Relaxed structures from a DFT study of these cases:
- isopropoxodimethylaluminium adsorbed on a full inhibitor layer of butanethiol (bound by BuSH → C4H9S* + ½ H2; 6.1 per nm²) on bare Cu(111)
- the reaction AlMe2(OiPr) → C5H12AlO* + H* (by C-H scission; AlMe2(OiPr) = isopropoxodimethylaluminium) at a full inhibitor layer of butanethiol (bound by BuSH → C4H9S* + ½ H2; 6.1 per nm²) on bare Cu(111)
- the reaction [C4H9S]* + AlMe2(OiPr) → Me* + [C4H9S]AlMe(OiPr) (AlMe2(OiPr) = isopropoxodimethylaluminium) at a full inhibitor layer of butanethiol (bound by BuSH → C4H9S* + ½ H2; 6.1 per nm²) on bare Cu(111)
- the reaction AlMe2(OiPr) → AlMe(OiPr)* + Me* (AlMe2(OiPr) = isopropoxodimethylaluminium) at a full inhibitor layer of butanethiol (bound by BuSH → C4H9S* + ½ H2; 6.1 per nm²) on bare Cu(111)
- isopropoxodimethylaluminium adsorbed on a full inhibitor layer of butanethiol (bound by BuSH → C4H9S* + ½ H2; 6.1 per nm²), less one molecule per cell, on bare Cu(111)
- the reaction [C4H9S]* + AlMe2(OiPr) → Me* + [C4H9S]AlMe(OiPr) (AlMe2(OiPr) = isopropoxodimethylaluminium) at a full inhibitor layer of butanethiol (bound by BuSH → C4H9S* + ½ H2; 6.1 per nm²), less one molecule per cell, on bare Cu(111)
- the reaction AlMe2(OiPr) → AlMe(OiPr)* + Me* (AlMe2(OiPr) = isopropoxodimethylaluminium) at a full inhibitor layer of butanethiol (bound by BuSH → C4H9S* + ½ H2; 6.1 per nm²), less one molecule per cell, on bare Cu(111)
- the reaction AlMe2(OiPr) → C5H12AlO* + H* (by C-H scission; AlMe2(OiPr) = isopropoxodimethylaluminium) at a full inhibitor layer of butanethiol (bound by BuSH → C4H9S* + ½ H2; 6.1 per nm²), less one molecule per cell, on bare Cu(111)

They can include metastable forms and reference structures, such as a clean host or a free molecule. Learned potentials proposed many of the starting structures, and made any amorphous part.

A slab (AlC37Cu108H85OS8), relaxed in r2SCAN+rVV10 with the first 54 atoms held:
240
Lattice="13.0813 0 0 -6.5407 11.3288 0 0 0 30" pbc="T T F"
Cu 2.907 0 6
Cu 7.267 0 6
Cu 11.628 0 6
Cu 0.727 1.259 6
Cu 5.087 1.259 6
Cu 9.448 1.259 6
Cu -1.454 2.518 6
Cu 2.907 2.518 6
Cu 7.267 2.518 6
Cu 0.727 3.776 6
Cu 5.087 3.776 6
Cu 9.448 3.776 6
Cu -1.454 5.035 6
Cu 2.907 5.035 6
Cu 7.267 5.035 6
Cu -3.634 6.294 6
Cu 0.727 6.294 6
Cu 5.087 6.294 6
Cu -1.454 7.553 6
Cu 2.907 7.553 6
Cu 7.267 7.553 6
Cu -3.634 8.811 6
Cu 0.727 8.811 6
Cu 5.087 8.811 6
Cu -5.814 10.07 6
Cu -1.453 10.07 6
Cu 2.907 10.07 6
Cu 1.454 0 8.056
Cu 5.814 0 8.056
Cu 10.174 0 8.056
Cu -0.727 1.259 8.056
Cu 3.634 1.259 8.056
Cu 7.994 1.259 8.056
Cu 1.454 2.518 8.056
Cu 5.814 2.518 8.056
Cu 10.174 2.518 8.056
Cu -0.727 3.776 8.056
Cu 3.634 3.776 8.056
Cu 7.994 3.776 8.056
Cu -2.907 5.035 8.056
Cu 1.454 5.035 8.056
Cu 5.814 5.035 8.056
Cu -0.727 6.294 8.056
Cu 3.634 6.294 8.056
Cu 7.994 6.294 8.056
Cu -2.907 7.553 8.056
Cu 1.454 7.553 8.056
Cu 5.814 7.553 8.056
Cu -5.087 8.811 8.056
Cu -0.727 8.811 8.056
Cu 3.634 8.811 8.056
Cu -2.907 10.07 8.056
Cu 1.454 10.07 8.056
Cu 5.814 10.07 8.056
Cu 2.17 1.238 10.118
Cu 10.881 1.23 10.131
Cu -0.009 2.494 10.062
Cu 4.381 2.515 10.117
Cu 8.709 2.499 10.099
Cu 10.886 3.748 10.071
Cu 2.18 3.776 10.073
Cu 6.524 3.751 10.122
Cu -0.031 5.035 10.098
Cu 4.351 5.019 10.112
Cu 8.725 5.022 10.096
Cu -2.198 6.3 10.096
Cu 2.179 6.292 10.058
Cu 6.539 6.301 10.105
Cu -0.008 7.535 10.071
Cu 4.358 7.54 10.108
Cu 8.723 7.536 10.117
Cu -2.192 8.809 10.134
Cu 2.166 8.8 10.116
Cu 6.544 8.808 10.128
Cu -4.353 10.077 10.107
Cu -0.007 10.07 10.091
Cu 4.365 10.068 10.134
Cu -2.179 11.32 10.14
Cu 2.177 11.293 10.108
Cu 6.534 11.312 10.113
Cu 6.521 1.239 10.161
Cu 9.445 1.201 12.147
Cu -1.462 2.537 12.088
Cu 2.891 2.575 12.066
Cu 9.463 3.696 12.13
Cu 0.708 3.758 12.056
Cu -1.465 5.01 12.119
Cu 7.284 5.024 12.073
Cu 2.865 5.05 12.129
Cu 0.73 6.246 12.109
Cu 5.109 6.267 12.129
Cu -1.44 7.489 12.132
Cu 2.893 7.503 12.126
Cu 0.697 8.783 12.101
Cu -5.782 10.111 12.13
Cu 2.927 0.027 12.205
Cu 0.773 1.277 12.162
Cu 5.06 1.293 12.236
Cu 7.251 2.576 12.173
Cu 5.082 3.813 12.245
Cu -3.614 6.304 12.178
Cu 7.264 7.463 12.19
Cu -3.616 8.824 12.16
Cu 5.118 8.755 12.159
Cu 2.889 9.994 12.178
Cu -1.452 10.104 12.175
Cu 0.729 11.256 12.161
Cu 5.096 11.282 12.222
C 2.046 6.392 13.766
S 7.946 1.246 13.91
S -0.641 1.266 13.916
S 8.015 8.678 13.933
S -0.738 8.825 13.948
S 9.872 4.951 13.965
H 2.503 7.324 14.117
S 4.235 9.436 14.093
H 1.064 3.89 14.228
H 1.024 6.379 14.176
S 3.759 1.068 14.291
H 2.591 5.59 14.259
S 4.894 4.53 14.435
H -0.926 4.576 14.753
H 1.549 8.779 14.802
H 7.059 3.678 15.113
C -1.783 5.129 15.137
H 6.984 5.442 15.086
H -1.542 6.196 15.148
H 5.522 7.688 15.139
H -0.868 11.217 15.054
H 9.73 0.344 15.239
H 9.749 2.12 15.231
C 1.463 3.713 15.232
H -3.947 6.984 15.193
H -3.028 8.497 15.205
C 0.59 9.072 15.225
H 6.618 10.721 15.212
H 1.233 0.726 15.319
C -4.024 8.066 15.331
C 0.173 0.467 15.372
C 9.114 1.24 15.352
Al 3.306 3.087 15.384
C 6.457 4.538 15.414
C 4.601 8.2 15.431
H 0.647 10.147 15.403
H 3.802 7.455 15.479
C 4.969 0.523 15.583
H 0.823 2.957 15.687
H 1.329 4.637 15.803
H 5.502 1.425 15.894
H 0.181 7.239 16.256
H 10.786 3.54 16.483
C -2.212 4.632 16.506
C 0.271 8.305 16.491
H -2.423 10.117 16.507
H 7.662 0.394 16.676
H 11.61 0.509 16.741
C -0.461 0.917 16.673
C 8.342 1.247 16.658
H -0.572 2.008 16.685
H 7.707 2.138 16.712
H 9.863 5.006 16.713
H 7.444 7.981 16.738
C -4.635 8.417 16.669
H -4.76 9.502 16.748
H 5.622 9.583 16.707
C 4.745 8.934 16.753
C -2.209 11.156 16.773
C 6.155 4.566 16.9
H -0.703 8.621 16.882
H 3.881 9.593 16.89
H 3.38 0.305 17.018
O 3.594 2.802 17.078
H 5.405 5.342 17.084
H 5.681 3.628 17.198
H 2.269 8.023 17.177
H 2.783 5.339 17.443
H -0.285 4.638 17.485
H 7.825 5.777 17.491
C 1.354 8.489 17.548
H 8.122 4.057 17.626
C -1.285 5.06 17.638
H -1.17 6.147 17.607
H 1.392 0.843 17.749
H -3.582 6.85 17.706
H 1.582 9.556 17.665
C 7.363 4.83 17.784
C -3.773 7.919 17.824
H -2.792 8.398 17.764
H -0.321 10.802 17.752
H 9.845 0.273 17.851
C 0.364 0.492 17.884
C 9.243 1.188 17.888
H 9.956 2.018 17.858
H 1.709 3.098 17.868
H 5.778 7.413 17.876
H -6.121 10.729 17.926
H 4.039 7.288 17.954
C 4.863 8.008 17.959
C -1.292 11.244 17.992
C 2.767 3.275 18.125
H 5.433 0.978 18.185
C 2.942 4.769 18.363
H 3.948 4.981 18.728
H 0.72 6.837 18.798
C 0.978 7.893 18.897
C -1.825 4.656 19.005
H -1.969 3.575 19.074
H 2.228 5.121 19.111
C -0.195 1.03 19.194
C 8.464 1.224 19.195
H -0.178 2.123 19.201
H 7.815 2.102 19.24
H -2.793 5.128 19.193
C -4.405 8.184 19.182
H -1.841 9.496 19.167
H 7.829 0.34 19.301
H 11.851 0.712 19.341
H 2.903 1.441 19.26
C 6.977 4.875 19.258
H 7.722 7.661 19.276
H 0.115 8.407 19.326
C 4.863 8.775 19.274
H -4.599 9.251 19.322
H 5.715 9.455 19.335
C -1.831 10.583 19.252
C 3.081 2.506 19.398
H 3.954 9.376 19.371
H 6.27 5.685 19.455
H -2.853 10.898 19.466
H 6.494 3.944 19.562
H 1.802 7.969 19.611
H 4.131 2.646 19.667
H -1.147 4.953 19.808
H 7.847 5.028 19.901
H -3.761 7.854 20
H 0.386 0.684 20.052
H 9.134 1.26 20.057
H 4.913 8.103 20.133
H -1.218 10.838 20.12
H 2.459 2.854 20.226

A slab (C32Cu108H72S8), relaxed in r2SCAN+rVV10 with the first 54 atoms held:
220
Lattice="13.0813 0 0 -6.5407 11.3288 0 0 0 27.5" pbc="T T F"
Cu 2.907 0 6
Cu 7.267 0 6
Cu 11.628 0 6
Cu 0.727 1.259 6
Cu 5.087 1.259 6
Cu 9.448 1.259 6
Cu -1.454 2.518 6
Cu 2.907 2.518 6
Cu 7.267 2.518 6
Cu 0.727 3.776 6
Cu 5.087 3.776 6
Cu 9.448 3.776 6
Cu -1.454 5.035 6
Cu 2.907 5.035 6
Cu 7.267 5.035 6
Cu -3.634 6.294 6
Cu 0.727 6.294 6
Cu 5.087 6.294 6
Cu -1.454 7.553 6
Cu 2.907 7.553 6
Cu 7.267 7.553 6
Cu -3.634 8.811 6
Cu 0.727 8.811 6
Cu 5.087 8.811 6
Cu -5.814 10.07 6
Cu -1.453 10.07 6
Cu 2.907 10.07 6
Cu 1.454 0 8.055
Cu 5.814 0 8.055
Cu 10.174 0 8.055
Cu -0.727 1.259 8.055
Cu 3.634 1.259 8.055
Cu 7.994 1.259 8.055
Cu 1.454 2.518 8.055
Cu 5.814 2.518 8.055
Cu 10.174 2.518 8.055
Cu -0.727 3.776 8.055
Cu 3.634 3.776 8.055
Cu 7.994 3.776 8.055
Cu -2.907 5.035 8.055
Cu 1.454 5.035 8.055
Cu 5.814 5.035 8.055
Cu -0.727 6.294 8.055
Cu 3.634 6.294 8.055
Cu 7.994 6.294 8.055
Cu -2.907 7.553 8.055
Cu 1.454 7.553 8.055
Cu 5.814 7.553 8.055
Cu -5.087 8.811 8.055
Cu -0.727 8.811 8.055
Cu 3.634 8.811 8.055
Cu -2.907 10.07 8.055
Cu 1.454 10.07 8.055
Cu 5.814 10.07 8.055
Cu 6.528 1.239 10.139
Cu 10.882 1.237 10.121
Cu 2.186 1.25 10.122
Cu -0.004 2.505 10.072
Cu 4.365 2.522 10.109
Cu 8.719 2.511 10.105
Cu 6.529 3.742 10.101
Cu 2.188 3.754 10.1
Cu 10.884 3.757 10.079
Cu -0.033 5.026 10.091
Cu 4.358 5.026 10.1
Cu 8.716 5.022 10.108
Cu -2.192 6.298 10.097
Cu 2.183 6.302 10.081
Cu 6.524 6.298 10.103
Cu -0.014 7.541 10.074
Cu 4.371 7.534 10.124
Cu 8.719 7.525 10.103
Cu -2.198 8.8 10.139
Cu 2.157 8.806 10.117
Cu 6.533 8.808 10.13
Cu -4.36 10.067 10.097
Cu 0.001 10.061 10.104
Cu 4.361 10.075 10.135
Cu -2.172 11.31 10.092
Cu 2.183 11.295 10.111
Cu 6.54 11.317 10.113
Cu 9.437 1.226 12.143
Cu 0.795 1.296 12.126
Cu 11.6 2.552 12.08
Cu 0.72 3.8 12.095
Cu -1.449 5.011 12.126
Cu 7.273 5.014 12.07
Cu 2.864 5.071 12.105
Cu 0.736 6.258 12.098
Cu -1.443 7.467 12.148
Cu 2.88 7.527 12.134
Cu 7.269 7.451 12.148
Cu -5.791 10.132 12.139
Cu -1.443 10.105 12.144
Cu -3.601 11.263 12.133
Cu 5.072 1.275 12.155
Cu 2.906 2.631 12.181
Cu 7.265 2.561 12.161
Cu 9.455 3.736 12.176
Cu 5.102 3.777 12.181
Cu -3.619 6.289 12.178
Cu 5.073 6.29 12.213
Cu 0.699 8.747 12.167
Cu -3.644 8.782 12.16
Cu 5.117 8.78 12.163
Cu 2.851 10.005 12.187
Cu 0.723 11.256 12.153
Cu 5.092 11.323 12.208
S 3.45 1.243 13.907
S -0.572 1.328 13.887
S 7.92 1.255 13.916
S -0.903 8.785 13.923
S 7.84 8.755 13.895
S 10.026 5.013 14.016
S 4.077 9.494 14.02
S 5.015 4.992 14.081
H 7.201 4.154 14.722
H -0.915 4.18 14.821
H -0.985 5.957 14.842
H 7.118 5.918 14.857
H 9.882 0.584 15.147
C -1.533 5.042 15.084
C 6.58 4.988 15.064
H 1.087 0.196 15.198
H 5.346 0.425 15.154
H 5.197 2.19 15.245
H 3.151 7.549 15.177
H 4.915 7.616 15.241
H -3.557 7.684 15.235
H 1.003 9.555 15.196
C 4.647 1.249 15.316
C 9.121 1.351 15.322
H 9.588 2.339 15.259
H 0.843 7.787 15.257
C 4.004 8.21 15.347
C 0.296 8.731 15.334
H -3.437 9.451 15.319
C 0.052 0.483 15.401
C -4.13 8.607 15.363
H 5.984 10.909 15.501
H 0.609 2.255 16.465
C 6.257 4.853 16.541
C -1.95 5.01 16.542
H 3.335 0.175 16.629
H 7.894 0.16 16.615
C 3.898 1.117 16.63
C 8.393 1.136 16.635
C -0.061 1.399 16.603
H 7.426 7.766 16.625
C -4.948 8.605 16.642
C -0.482 8.836 16.634
H -1.07 9.762 16.626
H 12.003 1.803 16.663
H 3.156 1.92 16.708
H 7.595 1.88 16.741
H 5.68 3.935 16.704
H 10.577 4.085 16.741
H -2.651 5.83 16.734
H -1.211 8.019 16.684
C 3.942 8.911 16.692
H 7.526 9.514 16.689
H 4.743 9.658 16.74
H 5.603 5.676 16.848
H 3.002 9.469 16.769
H 8.16 4.013 17.093
H 8.085 5.749 17.239
H -0.079 4.285 17.326
H -0.211 6.031 17.292
C 7.509 4.834 17.412
C -0.772 5.114 17.503
H 10.119 0.457 17.73
H 5.581 0.368 17.751
C 4.824 1.154 17.843
C 9.328 1.208 17.84
H 5.376 2.099 17.847
H 9.83 2.184 17.848
H 3.339 7.168 17.821
H 5.065 7.478 17.827
H -3.469 7.601 17.844
H 1.118 9.638 17.821
H 1.303 0.299 17.856
C 0.277 0.68 17.906
H 1.013 7.894 17.866
C 4.086 7.968 17.882
C -4.067 8.519 17.884
C 0.407 8.807 17.871
H -3.346 9.345 17.872
H 6.17 11.13 18.008
C 7.18 4.699 18.892
H 0.739 2.47 19.04
C -1.232 5.108 18.955
C 0.116 1.575 19.125
H 6.623 3.778 19.088
H -1.931 5.927 19.147
H 3.528 0.046 19.189
H 8.098 0.031 19.189
C 4.067 0.997 19.155
C 8.596 1.003 19.16
H -0.92 1.906 19.227
H -1.751 4.177 19.195
H 6.555 5.53 19.232
H 7.499 7.721 19.212
H -1.097 8.067 19.244
C -4.873 8.551 19.175
C 3.964 8.703 19.21
C -0.391 8.896 19.165
H -0.966 9.824 19.208
H 3.33 1.794 19.277
H 7.83 1.769 19.304
H 2.981 9.169 19.313
H -5.445 9.479 19.256
H 4.712 9.498 19.284
H 8.082 4.683 19.509
H -0.395 5.213 19.648
H 4.741 1.029 20.014
H 0.397 1.058 20.045
H 9.281 1.05 20.01
H 0.26 8.864 20.041
H 4.108 8.032 20.059
H -4.228 8.478 20.054

A slab (C32Cu108H72S8), relaxed in r2SCAN+rVV10 with the first 54 atoms held:
220
Lattice="13.0813 0 0 -6.5407 11.3288 0 0 0 27.5" pbc="T T F"
Cu 2.907 0 6
Cu 7.267 0 6
Cu 11.628 0 6
Cu 0.727 1.259 6
Cu 5.087 1.259 6
Cu 9.448 1.259 6
Cu -1.454 2.518 6
Cu 2.907 2.518 6
Cu 7.267 2.518 6
Cu 0.727 3.776 6
Cu 5.087 3.776 6
Cu 9.448 3.776 6
Cu -1.454 5.035 6
Cu 2.907 5.035 6
Cu 7.267 5.035 6
Cu -3.634 6.294 6
Cu 0.727 6.294 6
Cu 5.087 6.294 6
Cu -1.454 7.553 6
Cu 2.907 7.553 6
Cu 7.267 7.553 6
Cu -3.634 8.811 6
Cu 0.727 8.811 6
Cu 5.087 8.811 6
Cu -5.814 10.07 6
Cu -1.453 10.07 6
Cu 2.907 10.07 6
Cu 1.454 0 8.055
Cu 5.814 0 8.055
Cu 10.174 0 8.055
Cu -0.727 1.259 8.055
Cu 3.634 1.259 8.055
Cu 7.994 1.259 8.055
Cu 1.454 2.518 8.055
Cu 5.814 2.518 8.055
Cu 10.174 2.518 8.055
Cu -0.727 3.776 8.055
Cu 3.634 3.776 8.055
Cu 7.994 3.776 8.055
Cu -2.907 5.035 8.055
Cu 1.454 5.035 8.055
Cu 5.814 5.035 8.055
Cu -0.727 6.294 8.055
Cu 3.634 6.294 8.055
Cu 7.994 6.294 8.055
Cu -2.907 7.553 8.055
Cu 1.454 7.553 8.055
Cu 5.814 7.553 8.055
Cu -5.087 8.811 8.055
Cu -0.727 8.811 8.055
Cu 3.634 8.811 8.055
Cu -2.907 10.07 8.055
Cu 1.454 10.07 8.055
Cu 5.814 10.07 8.055
Cu 2.158 1.239 10.112
Cu 6.535 1.236 10.119
Cu 10.884 1.241 10.126
Cu -0.009 2.504 10.073
Cu 4.377 2.506 10.116
Cu 8.719 2.515 10.1
Cu 6.531 3.744 10.099
Cu 2.181 3.763 10.063
Cu 10.891 3.767 10.08
Cu -0.021 5.038 10.12
Cu 4.363 5.024 10.098
Cu 8.721 5.024 10.116
Cu -2.186 6.304 10.106
Cu 2.187 6.3 10.124
Cu 6.525 6.298 10.111
Cu -0.012 7.524 10.085
Cu 4.362 7.526 10.13
Cu 8.719 7.532 10.099
Cu -2.203 8.808 10.137
Cu 2.178 8.79 10.11
Cu 6.54 8.804 10.133
Cu -0.001 10.049 10.115
Cu -4.364 10.076 10.104
Cu 4.37 10.064 10.109
Cu -2.19 11.308 10.08
Cu 2.175 11.312 10.081
Cu 6.536 11.312 10.117
Cu 5.084 1.22 12.143
Cu 9.446 1.235 12.135
Cu -1.457 2.549 12.085
Cu 2.886 2.539 12.08
Cu 0.739 3.777 12.092
Cu -1.44 5.033 12.143
Cu 2.885 4.987 12.1
Cu 7.274 4.996 12.08
Cu 0.734 8.756 12.128
Cu 2.894 10.078 12.093
Cu 0.735 11.222 12.145
Cu 2.877 0.054 12.165
Cu 0.748 1.3 12.177
Cu 7.256 2.545 12.151
Cu 5.074 3.71 12.196
Cu 9.449 3.715 12.168
Cu 0.767 6.235 12.178
Cu 5.099 6.247 12.211
Cu -3.618 6.294 12.163
Cu 7.278 7.448 12.161
Cu 2.919 7.474 12.214
Cu -1.498 7.588 12.166
Cu -3.662 8.82 12.158
Cu 5.14 8.779 12.154
Cu -5.798 10.107 12.151
Cu -1.448 10.071 12.16
Cu 5.08 11.284 12.188
S -0.64 1.115 13.945
S 7.931 1.205 13.883
S -0.067 7.592 13.933
S 7.91 8.631 13.949
S 3.713 8.807 13.899
S 10.203 4.875 13.977
S -2.368 11.282 14.006
S 5.018 4.95 14.083
H 7.345 5.452 14.606
H 3.781 2.203 14.804
H -2.957 8.448 14.939
H 5.48 1.741 14.985
H -1.154 3.554 15.042
H -0.715 5.279 14.989
H 1.229 0.143 15.131
C 4.45 1.403 15.127
H 6.901 3.802 15.059
C 6.57 4.845 15.084
H 1.19 9.314 15.075
H 9.737 0.352 15.223
H 9.678 2.127 15.25
C -1.517 4.57 15.212
H -0.564 9.543 15.24
C 9.078 1.217 15.332
H -3.985 7.06 15.319
H 5.506 8.135 15.335
C -3.955 8.15 15.27
C 0.245 8.808 15.294
C 0.171 0.264 15.376
H 6.265 10.599 15.439
C 4.423 8.163 15.48
H 4.057 7.138 15.571
C 6.318 5.317 16.506
H 6.098 6.388 16.498
H -4.223 9.891 16.474
H 4.425 10.031 16.548
H 7.659 0.263 16.629
C 4.196 1.009 16.569
C -0.05 1.078 16.636
C 8.268 1.174 16.612
H 0.506 2.019 16.555
H 7.561 2.01 16.616
C -2.062 4.765 16.612
C 0.274 8.076 16.622
C -4.324 8.807 16.585
H 3.161 0.665 16.676
H 11.971 1.351 16.708
H -2.475 5.777 16.695
H -0.607 7.427 16.691
H 1.145 7.409 16.655
C 4.025 9.017 16.668
H 2.936 9.12 16.696
H 4.838 0.161 16.839
H 10.181 4.08 16.774
H 7.703 8.612 16.819
H 5.428 4.818 16.907
H 8.386 5.569 16.99
H 3.804 3.013 17.243
H 5.479 2.516 17.408
H 7.759 3.995 17.41
C 7.514 5.064 17.413
H -2.395 8.42 17.446
C 4.446 2.17 17.527
H -0.579 3.569 17.612
H -0.203 5.278 17.575
C -1.022 4.562 17.709
C -3.446 8.327 17.737
H 9.757 2.147 17.821
C 0.295 9.016 17.824
H -0.565 9.694 17.771
H 1.183 9.655 17.776
H 1.429 0.108 17.871
C 0.361 0.338 17.905
H 9.84 0.397 17.858
C 9.141 1.24 17.861
H -3.624 7.261 17.907
H 6.39 10.698 17.937
H 5.607 8.328 17.956
C 4.515 8.419 17.985
H 4.13 7.397 18.08
C 7.283 5.534 18.842
H 7.084 6.609 18.873
H -3.417 10.149 18.911
C 4.197 1.787 18.98
C -3.689 9.097 19.028
C 8.322 1.231 19.144
H 3.158 1.482 19.134
C -1.632 4.716 19.096
C 0.274 8.258 19.144
H 7.712 0.325 19.212
C 0.052 1.13 19.169
H 12.067 1.368 19.234
H 0.598 2.077 19.181
H 7.643 2.087 19.182
H -2.087 5.703 19.219
H -0.629 7.647 19.225
H 1.132 7.586 19.223
C 4.104 9.24 19.202
H 4.527 10.247 19.161
H 4.837 0.953 19.28
H 10.664 3.972 19.261
H 6.422 5.03 19.289
H -4.743 9.058 19.318
H 3.018 9.343 19.258
H 8.151 5.339 19.476
H 4.401 2.621 19.656
H -0.886 4.592 19.884
H -3.1 8.691 19.853
H 8.96 1.271 20.029
H 0.298 8.935 20
H 0.328 0.574 20.067
H 4.444 8.777 20.13

A slab (AlC37Cu108H85OS8), relaxed in r2SCAN+rVV10 with the first 54 atoms held:
240
Lattice="13.0813 0 0 -6.5407 11.3288 0 0 0 30" pbc="T T F"
Cu 2.907 0 6
Cu 7.267 0 6
Cu 11.628 0 6
Cu 0.727 1.259 6
Cu 5.087 1.259 6
Cu 9.448 1.259 6
Cu -1.454 2.518 6
Cu 2.907 2.518 6
Cu 7.267 2.518 6
Cu 0.727 3.776 6
Cu 5.087 3.776 6
Cu 9.448 3.776 6
Cu -1.454 5.035 6
Cu 2.907 5.035 6
Cu 7.267 5.035 6
Cu -3.634 6.294 6
Cu 0.727 6.294 6
Cu 5.087 6.294 6
Cu -1.454 7.553 6
Cu 2.907 7.553 6
Cu 7.267 7.553 6
Cu -3.634 8.811 6
Cu 0.727 8.811 6
Cu 5.087 8.811 6
Cu -5.814 10.07 6
Cu -1.453 10.07 6
Cu 2.907 10.07 6
Cu 1.454 0 8.056
Cu 5.814 0 8.056
Cu 10.174 0 8.056
Cu -0.727 1.259 8.056
Cu 3.634 1.259 8.056
Cu 7.994 1.259 8.056
Cu 1.454 2.518 8.056
Cu 5.814 2.518 8.056
Cu 10.174 2.518 8.056
Cu -0.727 3.776 8.056
Cu 3.634 3.776 8.056
Cu 7.994 3.776 8.056
Cu -2.907 5.035 8.056
Cu 1.454 5.035 8.056
Cu 5.814 5.035 8.056
Cu -0.727 6.294 8.056
Cu 3.634 6.294 8.056
Cu 7.994 6.294 8.056
Cu -2.907 7.553 8.056
Cu 1.454 7.553 8.056
Cu 5.814 7.553 8.056
Cu -5.087 8.811 8.056
Cu -0.727 8.811 8.056
Cu 3.634 8.811 8.056
Cu -2.907 10.07 8.056
Cu 1.454 10.07 8.056
Cu 5.814 10.07 8.056
Cu 6.525 1.238 10.127
Cu 10.886 1.235 10.123
Cu 2.165 1.27 10.14
Cu 0.006 2.522 10.099
Cu 8.721 2.507 10.106
Cu 2.185 3.749 10.086
Cu 6.523 3.733 10.097
Cu 10.894 3.755 10.076
Cu -0.011 5.018 10.122
Cu 4.341 5.009 10.127
Cu 8.728 5.017 10.1
Cu -2.186 6.295 10.088
Cu 2.19 6.289 10.115
Cu 6.516 6.283 10.111
Cu -0.007 7.517 10.08
Cu 4.365 7.512 10.126
Cu 8.723 7.529 10.098
Cu -2.207 8.822 10.107
Cu 2.185 8.784 10.104
Cu 6.546 8.795 10.124
Cu -4.368 10.083 10.094
Cu 0 10.056 10.102
Cu 4.375 10.055 10.1
Cu -2.19 11.312 10.093
Cu 2.177 11.31 10.088
Cu 6.543 11.319 10.113
Cu 4.343 2.503 10.176
Cu 7.3 4.988 12.049
Cu 2.859 0.046 12.121
Cu -1.454 2.555 12.089
Cu -1.468 5.04 12.12
Cu -1.532 7.58 12.089
Cu -3.659 8.82 12.135
Cu 0.761 8.776 12.098
Cu 5.149 8.755 12.138
Cu -5.806 10.108 12.142
Cu 2.908 10.079 12.097
Cu 0.753 11.242 12.141
Cu 5.096 1.221 12.177
Cu 9.457 1.241 12.155
Cu 0.712 1.292 12.183
Cu 7.27 2.537 12.159
Cu 5.107 3.722 12.201
Cu 9.459 3.72 12.168
Cu 0.73 3.794 12.195
Cu 2.873 5.012 12.152
Cu 5.09 6.212 12.234
Cu -3.627 6.289 12.166
Cu 0.715 6.307 12.179
Cu 7.263 7.427 12.152
Cu 2.938 7.495 12.194
Cu -1.412 10.038 12.163
Cu 5.074 11.258 12.166
Cu 2.874 2.561 12.319
H 1.397 5.134 13.061
S 12.305 1.122 13.923
S 7.951 1.22 13.917
S -0.195 7.79 13.878
S 7.954 8.651 13.901
S 3.758 8.816 13.899
S -2.286 11.231 13.9
S 10.184 4.902 13.987
C 2.277 2.963 14.221
S 5.103 4.883 14.173
H 1.196 3.147 14.348
H 2.421 1.917 14.527
H 7.311 4.103 14.659
H 7.199 5.866 14.779
H 2.369 6.652 14.819
H -0.953 3.752 14.869
H -0.769 5.522 14.931
H 0.277 9.897 14.956
H 1.126 0.18 15.1
C -1.446 4.689 15.136
C 6.711 4.927 15.055
H 9.826 0.509 15.245
H 4.854 1.857 15.211
H -3.596 7.271 15.153
H -3.175 8.993 15.246
H 9.582 2.263 15.334
C -3.996 8.276 15.32
H 5.711 8.52 15.273
C 0.347 8.858 15.282
C 0.074 0.32 15.359
C 4.821 0.786 15.42
C 9.079 1.293 15.387
C 4.652 8.32 15.445
H 1.401 8.603 15.401
Al 3.094 4.255 15.477
H 4.512 7.24 15.525
H 6.156 10.663 15.451
H 5.846 0.443 15.567
C 2.24 6.013 15.693
H 1.161 5.912 15.842
H 0.51 2.051 16.544
H -0.886 7.568 16.5
H -2.994 10.766 16.521
C 3.939 0.456 16.614
C -0.105 1.148 16.617
H 3.082 1.134 16.631
C -1.913 4.688 16.577
C 6.554 4.801 16.555
H 2.638 6.547 16.562
H 7.508 7.666 16.643
C -4.756 8.396 16.628
C -0.447 8.571 16.551
H -1.29 9.265 16.614
H 4.354 10.117 16.59
H 7.818 0.118 16.656
C 8.296 1.104 16.672
H 11.933 1.48 16.695
H 7.483 1.838 16.728
H -2.579 5.539 16.741
H 3.019 8.987 16.677
C 4.111 9.05 16.66
H -5.226 9.383 16.682
H 10.575 3.789 16.766
H 5.997 3.89 16.791
H 8.503 3.966 16.78
H 5.962 5.639 16.941
H 8.453 5.698 16.885
O 3.523 3.627 17.068
C 7.928 4.794 17.201
H -0.044 3.967 17.375
H -0.235 5.7 17.445
C -0.772 4.757 17.58
H 1.206 7.911 17.738
H 1.327 0.079 17.813
H 10.026 0.539 17.822
H -3.392 7.216 17.821
C 0.418 8.669 17.805
H -3.054 8.926 17.826
H 0.929 9.638 17.818
C 0.272 0.363 17.869
C 4.719 0.591 17.915
C 9.172 1.218 17.917
H 4.14 5.4 17.926
C -3.871 8.201 17.856
H 5.758 8.52 17.946
H 6.245 10.755 17.888
H -0.981 11.217 17.908
H 5.151 1.593 17.951
H 9.59 2.229 17.975
H 4.41 7.407 18.005
C 4.665 8.471 17.959
C 3.67 4.448 18.216
H 1.69 5.325 18.175
C 7.927 4.706 18.719
H 5.511 3.473 18.827
C 2.331 4.776 18.858
C -1.265 4.655 19.016
C 3.858 0.359 19.147
H 7.614 3.72 19.064
H 1.826 3.849 19.141
H 8.923 4.892 19.124
H -0.884 7.522 19.102
C -0.365 8.484 19.096
C 8.411 0.904 19.199
C 0.014 1.139 19.151
H 3.024 1.064 19.173
H 0.563 2.083 19.153
H -1.8 3.717 19.183
H 7.243 5.435 19.158
H 7.633 7.62 19.228
C -4.642 8.353 19.16
H 3.039 9.114 19.239
C 4.129 9.171 19.201
H -5.094 9.346 19.235
H -1.116 9.267 19.224
H 4.405 10.228 19.215
H -3.104 10.68 19.155
H 1.536 11.193 19.215
H 12.033 1.377 19.256
H 7.52 1.531 19.293
C 4.566 3.793 19.256
H -1.953 5.471 19.251
H 4.071 2.924 19.691
H -0.439 4.702 19.728
H 2.474 5.377 19.761
H 0.319 0.571 20.033
H -3.991 8.215 20.026
H 0.294 8.509 19.967
H 4.433 0.484 20.068
H 9.032 1.067 20.083
H 4.782 4.499 20.062
H 4.521 8.715 20.113
